Relaxed surfaces of Fe8Ga (I4/mmm)

Miller indices refer to the conventional cell with roughly a = 8.6 Å, c = 2.9 Å. A slab's termination, or an adsorbate's site, needn't be the most stable one. Unless it was free, the lattice is the bulk crystal's, which may come from another functional.

A (110) slab with N added as an adsorbate (32 Fe, 4 Ga and 1 N atoms, net moment 77.3 μB), relaxed in RPBE with the first 24 atoms held:
37
Lattice="5.8682 0 0 1.467 6.1283 0 0 0 24.3479" pbc="T T F"
Ga 1.467 0 5.788
Ga 4.401 0 5.788
Fe 2.934 2.103 5.841
Fe 5.868 2.103 5.841
Fe 1.467 4.025 5.841
Fe 4.401 4.025 5.841
Fe 0 0 7.933
Fe 2.934 0 7.933
Fe 1.467 2.043 7.855
Fe 4.401 2.043 7.855
Fe 2.934 4.085 7.855
Fe 5.868 4.085 7.855
Fe 1.467 0 9.856
Fe 4.401 0 9.856
Fe 2.934 2.049 9.9
Fe 5.868 2.049 9.9
Fe 1.467 4.08 9.9
Fe 4.401 4.08 9.9
Ga 0 0 11.948
Ga 2.934 0 11.948
Fe 1.467 2.093 11.948
Fe 4.401 2.093 11.948
Fe 2.934 4.036 11.948
Fe 5.868 4.036 11.948
Fe 1.467 0.016 14.024
Fe 2.938 2.042 14.005
Fe 5.863 2.036 14.006
Fe 1.474 4.089 13.99
Fe 4.394 4.091 14
Fe 4.401 0.001 14.059
Fe 4.39 2.035 16.024
Fe 1.479 2.054 16.009
Fe 2.924 4.062 16.027
Fe 5.877 4.081 15.971
Fe 4.407 6.126 16.042
Fe 7.33 6.127 16.044
N 2.936 5.635 16.97

A (110) slab (32 Fe and 4 Ga atoms, net moment 79.5 μB), relaxed in RPBE with the first 24 atoms held:
36
Lattice="5.8682 0 0 1.467 6.1283 0 0 0 24.3479" pbc="T T F"
Ga 1.467 0 5.788
Ga 4.401 0 5.788
Fe 2.934 2.103 5.841
Fe 5.868 2.103 5.841
Fe 1.467 4.025 5.841
Fe 4.401 4.025 5.841
Fe 0 0 7.933
Fe 2.934 0 7.933
Fe 1.467 2.043 7.855
Fe 4.401 2.043 7.855
Fe 2.934 4.085 7.855
Fe 5.868 4.085 7.855
Fe 1.467 0 9.856
Fe 4.401 0 9.856
Fe 2.934 2.049 9.9
Fe 5.868 2.049 9.9
Fe 1.467 4.08 9.9
Fe 4.401 4.08 9.9
Ga 0 0 11.948
Ga 2.934 0 11.948
Fe 1.467 2.093 11.948
Fe 4.401 2.093 11.948
Fe 2.934 4.036 11.948
Fe 5.868 4.036 11.948
Fe 2.934 2.044 13.994
Fe 5.868 2.044 13.994
Fe 1.467 4.088 13.993
Fe 4.401 4.087 13.994
Fe 1.468 0.001 14.066
Fe 4.401 0.002 14.066
Fe 2.937 0.003 16.02
Fe 5.865 0.005 16.019
Fe 1.47 2.06 15.995
Fe 4.398 2.061 15.996
Fe 2.932 4.075 15.996
Fe 5.871 4.073 15.994
